Relaxed surfaces of MoTa8SnGa2 (Cccm)

Miller indices refer to the conventional cell with roughly a = 7.3 Å, b = 21.9 Å, c = 5.1 Å. A slab's termination, or an adsorbate's site, needn't be the most stable one. Unless it was free, the lattice is the bulk crystal's, which may come from another functional.

A (010) slab (4 Ga, 2 Mo, 2 Sn and 16 Ta atoms), relaxed in PBEsol:
24
Lattice="5.1417 0 0 0 7.2686 0 0 0 25.8792" pbc="T T F"
Sn 2.571 1.823 7.486
Ta 0 1.201 8.535
Ta 2.571 6.186 8.586
Ta 1.287 3.626 9.481
Ta 3.855 3.626 9.481
Ta 0 6.406 10.169
Ta 2.571 0.805 10.269
Ga 0 1.759 11.234
Ga 2.571 5.474 11.249
Ta 2.571 2.722 12.014
Ta 0 4.555 12.024
Mo 1.285 7.244 12.94
Mo 3.856 7.244 12.94
Ta 0 2.722 13.865
Ta 2.571 4.555 13.855
Ga 2.571 1.759 14.645
Ga 0 5.474 14.631
Ta 0 0.805 15.61
Ta 2.571 6.406 15.71
Ta 1.284 3.626 16.398
Ta 3.858 3.626 16.398
Ta 2.571 1.201 17.344
Ta 0 6.186 17.293
Sn 0 1.823 18.393

A (010) slab (4 Ga, 2 Mo, 2 Sn and 16 Ta atoms), relaxed in PBEsol with the first 10 atoms held:
24
Lattice="5.1417 0 0 0 7.2686 0 0 0 24.8573" pbc="T T F"
Ta 0 2.751 10.28
Ta 2.571 4.517 10.28
Ga 2.571 1.848 11.191
Ga 0 5.421 11.191
Ta 0 0.917 12.042
Ta 2.571 6.351 12.042
Mo 1.285 3.634 12.94
Mo 3.856 3.634 12.94
Ta 2.571 0.917 13.837
Ta 0 6.351 13.837
Sn 0 1.882 7.502
Sn 2.571 5.387 7.502
Ta 2.571 2.569 8.483
Ta 0 4.7 8.483
Ta 1.285 0 9.387
Ta 3.856 0 9.387
Ga 0 1.881 14.631
Ga 2.571 5.388 14.631
Ta 2.571 2.766 15.775
Ta 0 4.503 15.775
Ta 1.285 0 16.355
Ta 3.856 0 16.355
Ta 0 2.409 17.256
Ta 2.571 4.86 17.256

A (110) slab (16 Ga, 8 Mo, 8 Sn and 64 Ta atoms), relaxed in PBEsol with the first 34 atoms held:
96
Lattice="5.1417 0 0 0 23.1301 0 0 0 28.7007" pbc="T T F"
Ta 0 6.828 12.186
Ta 0 18.393 12.186
Mo 1.285 2.284 12.677
Mo 3.856 2.284 12.677
Ta 2.571 5.086 12.679
Sn 2.571 8.067 12.677
Ta 2.571 11.047 12.674
Mo 1.285 13.849 12.677
Mo 3.856 13.849 12.677
Ta 2.571 16.651 12.679
Sn 2.571 19.632 12.677
Ta 2.571 22.612 12.674
Ta 0 9.305 13.167
Ta 0 20.871 13.167
Ga 0 4.506 13.823
Ga 0 16.071 13.823
Ta 0 0.037 14.35
Ta 0 11.602 14.35
Ga 2.571 1.186 14.922
Ga 2.571 12.751 14.922
Ta 2.571 3.99 14.974
Ta 1.285 6.795 15.012
Ta 3.856 6.795 15.012
Ta 2.571 9.91 14.994
Ta 2.571 15.555 14.974
Ta 1.285 18.36 15.012
Ta 3.856 18.36 15.012
Ta 2.571 21.475 14.994
Ta 0 2.286 15.538
Ta 0 13.851 15.538
Sn 0 9.209 16.127
Sn 0 20.774 16.127
Ta 0 4.566 16.716
Ta 0 16.131 16.716
Ta 0 20.765 7.647
Ga 2.571 22.07 7.99
Ga 2.571 10.609 8.121
Ta 2.571 19.301 8.141
Ta 2.571 1.937 8.167
Ta 2.571 13.478 8.176
Ta 1.332 4.487 8.335
Ta 3.81 4.487 8.335
Ta 2.571 7.975 8.265
Ta 1.337 16.042 8.293
Ta 3.805 16.042 8.293
Ta 0 23.055 8.718
Ta 0 11.303 8.772
Sn 0 6.986 9.085
Sn 0 18.454 9.239
Ta 0 13.79 9.739
Ta 0 2.274 9.809
Ta 2.571 0.559 10.325
Ta 2.571 6.224 10.254
Ta 2.571 17.754 10.292
Ta 1.288 20.867 10.305
Ta 3.854 20.867 10.305
Ta 1.281 9.289 10.35
Ta 3.86 9.289 10.35
Ta 2.571 12.168 10.364
Ga 2.571 3.331 10.538
Ga 2.571 14.92 10.526
Ta 0 4.571 10.97
Ta 0 16.07 11
Ga 0 0.028 11.53
Ga 0 11.636 11.535
Ga 2.571 5.755 17.212
Ta 2.571 2.868 17.319
Ta 1.292 11.58 17.326
Ta 3.849 11.58 17.326
Ta 2.571 14.389 17.283
Ga 2.571 17.283 17.255
Ta 1.287 0.01 17.371
Ta 3.855 0.01 17.371
Ta 2.571 8.594 17.394
Ta 2.571 20.129 17.392
Ta 0 18.473 17.821
Ta 0 6.899 17.86
Ga 0 13.872 18.28
Ga 0 2.352 18.36
Ta 0 9.128 19.15
Ta 0 20.684 19.155
Mo 1.354 4.592 19.336
Mo 3.788 4.592 19.336
Mo 1.261 16.074 19.351
Mo 3.88 16.074 19.351
Ta 2.571 1.67 19.56
Ta 2.571 7.134 19.607
Ta 2.571 18.745 19.638
Ta 2.571 13.342 19.747
Ta 0 0.151 19.856
Sn 2.571 10.303 19.853
Sn 2.571 21.817 19.906
Ta 0 11.797 19.966
Ga 0 6.638 20.531
Ga 0 18.197 20.477
Ta 0 14.259 20.93

A (130) slab (16 Ga, 8 Mo, 8 Sn and 64 Ta atoms), relaxed in PBEsol with the first 42 atoms held:
96
Lattice="10.2833 0 0 0 15.473 0 0 0 25.2151" pbc="T T F"
Ta 1.285 10.286 11.234
Ta 3.856 10.286 11.234
Ta 6.427 10.286 11.234
Ta 8.998 10.286 11.234
Ga 0 2.392 11.348
Ga 5.142 2.392 11.348
Sn 0 7.629 11.312
Sn 5.142 7.629 11.312
Ga 0 12.865 11.276
Ga 5.142 12.865 11.276
Mo 1.285 15.365 11.312
Mo 3.856 15.365 11.312
Mo 6.427 15.365 11.312
Mo 8.998 15.365 11.312
Ta 1.285 4.971 11.39
Ta 3.856 4.971 11.39
Ta 6.427 4.971 11.39
Ta 8.998 4.971 11.39
Ta 2.571 2.443 12.608
Ta 7.712 2.443 12.608
Ta 2.571 7.506 12.639
Ta 7.712 7.506 12.639
Ta 2.571 12.856 12.559
Ta 7.712 12.856 12.559
Ta 0 11.517 13.777
Ta 5.142 11.517 13.777
Ta 0 14.1 13.812
Ta 5.142 14.1 13.812
Ga 2.571 15.383 13.812
Ga 7.712 15.383 13.812
Ta 0 1.17 13.872
Ta 5.142 1.17 13.872
Ta 0 3.736 13.909
Ta 5.142 3.736 13.909
Sn 2.571 10.189 13.891
Sn 7.712 10.189 13.891
Ga 2.571 4.996 13.969
Ga 7.712 4.996 13.969
Ta 0 6.279 13.969
Ta 5.142 6.279 13.969
Ta 0 8.862 14.004
Ta 5.142 8.862 14.004
Ta 2.571 12.784 7.544
Ta 2.571 2.345 7.593
Ta 7.712 2.293 7.581
Sn 7.712 5.044 8.486
Sn 2.571 5.087 8.508
Ga 2.571 10.235 8.657
Ga 7.712 10.221 8.725
Ta 0.015 3.652 8.833
Ta 5.126 3.652 8.833
Ta 5.157 8.931 8.826
Ta 10.268 8.931 8.826
Ta 0.101 11.551 8.832
Ta 5.04 11.551 8.832
Ga 7.712 15.321 8.784
Ga 2.571 15.356 8.796
Ta 5.179 1.173 8.876
Ta 10.246 1.173 8.876
Ta 5.154 6.311 8.894
Ta 10.271 6.311 8.894
Ta 0.051 14.079 8.89
Ta 5.091 14.079 8.89
Ta 7.712 7.645 9.81
Ta 2.571 7.692 9.831
Ta 7.712 12.77 9.835
Ta 2.571 2.416 10.035
Ta 7.712 2.4 10.045
Ta 2.571 12.817 10.003
Ta 2.571 2.444 15.17
Ta 7.712 2.396 15.304
Ta 7.712 7.587 15.326
Ta 7.712 12.837 15.284
Ta 2.571 12.862 15.295
Ta 2.571 7.498 15.446
Mo 6.335 4.999 16.234
Mo 9.09 4.999 16.234
Ta 6.444 15.379 16.238
Ta 8.981 15.379 16.238
Ta 1.323 0.006 16.307
Ta 3.819 0.006 16.307
Mo 1.374 4.91 16.316
Mo 3.768 4.91 16.316
Ta 1.278 10.029 16.354
Ta 3.864 10.029 16.354
Ta 6.432 10.051 16.383
Ta 8.993 10.051 16.383
Ga 5.156 2.466 16.525
Ga 10.269 2.466 16.525
Ga 5.145 7.49 16.606
Ga 10.28 7.49 16.606
Sn 0.011 12.741 16.597
Sn 5.131 12.741 16.597
Ta 2.571 2.521 17.624
Ta 7.712 3.471 17.707
Ta 7.712 6.572 17.719

A (331) slab (20 Ga, 10 Mo, 10 Sn and 80 Ta atoms), relaxed in PBEsol:
120
Lattice="11.565 0 0 2.2841 16.8981 0 0 0 24.5023" pbc="T T F"
Ta 2.329 3.674 7.743
Ta 4.886 13.756 7.719
Ta 11.8 8.216 7.799
Ta 7.123 9.343 7.773
Sn 5.758 16.523 7.812
Ta 7.413 2.628 7.868
Sn 4.512 8 7.852
Mo 11.5 15.192 7.975
Ta 4.901 5.136 8.052
Ta 10.897 5.438 8.119
Ta 9.556 10.845 8.137
Ga 12.621 10.889 8.13
Ta 3.859 11.067 8.104
Ga 9.203 13.673 8.142
Ta 2.502 16.566 8.126
Ta 8.696 16.776 8.081
Ga 11.367 2.457 8.152
Ga 8.157 5.261 8.23
Ta 4.865 2.246 8.623
Ta 2.141 6.152 8.64
Ta 2.42 13.558 8.649
Ta 9.383 7.852 8.744
Ta 6.891 11.802 8.657
Mo 9.226 0.582 8.805
Ta 2.308 1.643 9.547
Ta 2.243 8.647 9.599
Ta 11.58 12.989 9.62
Ta 6.947 14.295 9.61
Mo 9.233 3.043 9.74
Ta 7.032 7.324 9.692
Ta 5.293 9.856 10.015
Ta 3.992 15.505 10.011
Ta 6.372 4.241 10.056
Ta 12.066 4.27 10.118
Ta 10.948 9.859 10.097
Ta 9.84 15.566 10.098
Ga 7.014 1.457 10.282
Sn 3.435 4.172 10.298
Ga 11.541 7.068 10.281
Ga 8.131 9.854 10.304
Sn 4.638 12.674 10.309
Ga 12.715 15.494 10.303
Ta 4.693 6.737 10.629
Ta 2.309 11.04 10.628
Ta 9.289 12.386 10.65
Ta 7.055 16.683 10.572
Ta 11.562 1.146 10.655
Mo 9.349 5.404 10.735
Ta 9.276 0.732 11.745
Ta 4.717 2.082 11.723
Ta 2.276 6.409 11.651
Mo 9.24 7.747 11.714
Ta 7.023 11.991 11.749
Ta 2.206 13.377 11.708
Ta 7.619 3.357 12.24
Ga 7.019 6.103 12.249
Ta 6.414 8.859 12.242
Ga 8.146 14.548 12.223
Ta 5.384 14.634 12.213
Sn 2.356 0.467 12.251
Ta 1.613 3.198 12.289
Ga 10.416 3.283 12.28
Sn 3.498 8.916 12.251
Ta 12.148 8.973 12.26
Ga 11.542 11.729 12.253
Ta 10.943 14.475 12.262
Ta 7.002 0.202 12.758
Ta 4.791 4.454 12.794
Ta 11.539 5.84 12.754
Mo 9.321 10.084 12.788
Ta 2.279 15.75 12.779
Ta 4.721 11.423 12.851
Mo 9.213 12.428 13.767
Ta 7 16.686 13.847
Ta 11.507 1.148 13.93
Ta 9.273 5.446 13.852
Ta 4.688 6.791 13.875
Ta 2.304 11.095 13.873
Ga 5.847 2.337 14.199
Sn 2.358 5.157 14.194
Ga 10.431 7.977 14.198
Ga 7.021 10.763 14.222
Sn 3.562 13.659 14.205
Ga 11.548 16.374 14.22
Ta 8.722 2.266 14.405
Ta 7.613 7.972 14.406
Ta 6.496 13.562 14.384
Ta 12.189 13.591 14.446
Ta 3.005 2.327 14.491
Ta 1.704 7.975 14.487
Ta 11.53 10.507 14.811
Mo 9.329 14.789 14.762
Ta 11.615 3.537 14.893
Ta 6.981 4.842 14.882
Ta 4.754 9.184 14.903
Ta 4.688 16.188 14.956
Mo 7.052 0.352 15.698
Ta 11.671 6.029 15.846
Ta 9.179 9.979 15.758
Ta 4.576 4.273 15.853
Ta 4.856 11.679 15.862
Ta 2.132 15.585 15.88
Ga 10.405 12.571 16.272
Ta 9.866 1.055 16.422
Ta 4.495 1.266 16.377
Ga 9.359 4.158 16.36
Ta 3.138 6.765 16.399
Ga 5.94 6.943 16.372
Ta 9.006 6.987 16.365
Ta 7.665 12.394 16.384
Ta 2.095 12.695 16.45
Ga 7.194 15.375 16.351
Mo 7.061 2.64 16.527
Ta 11.149 15.204 16.635
Sn 1.239 1.309 16.69
Ta 11.439 8.488 16.73
Ta 6.762 9.615 16.703
Sn 2.485 9.832 16.65
Ta 2.111 4.076 16.784
Ta 4.668 14.158 16.759
